Relaxed crystal structures

HfTiTa2B4 (Pmm2), relaxed in r2SCAN:
{"group": "Pmm2", "cell": {"a": 3.127, "b": 3.328, "c": 8.808}, "sites": [["Hf", "1a", 0, 0, 0], ["Ti", "1d", 0.5, 0.5, 0.2121], ["Ta", "1b", 0, 0.5, 0.4922], ["Ta", "1c", 0.5, 0, 0.7025], ["B", "1a", 0, 0, 0.2932], ["B", "1b", 0, 0.5, 0.7867], ["B", "1c", 0.5, 0, 0.4083], ["B", "1d", 0.5, 0.5, 0.8998]]}

Hf3Ta2Al3 (P63/mcm), no spin, relaxed in r2SCAN:
{"group": "P6_3/mcm", "cell": {"a": 7.996, "c": 5.421}, "sites": [["Hf", "6g", 0.2434, 0, 0.25], ["Ta", "4d", "1/3", "2/3", 0], ["Al", "6g", 0.5989, 0, 0.25]]}

Hf3Ta2Ge3 (P63/mcm), relaxed in PBEsol:
{"group": "P6_3/mcm", "cell": {"a": 7.805, "c": 5.361}, "sites": [["Hf", "6g", 0.2542, 0, 0.25], ["Ta", "4d", "1/3", "2/3", 0], ["Ge", "6g", 0.6083, 0, 0.25]]}

HfTa3C4 (Cmmm), relaxed in r2SCAN:
{"group": "Cmmm", "cell": {"a": 8.989, "b": 6.372, "c": 3.184}, "sites": [["Hf", "2a", 0, 0, 0], ["Ta", "2b", 0.5, 0, 0], ["Ta", "4f", 0.25, 0.25, 0.5], ["C", "4g", 0.2529, 0, 0], ["C", "4j", 0, 0.2557, 0.5]]}
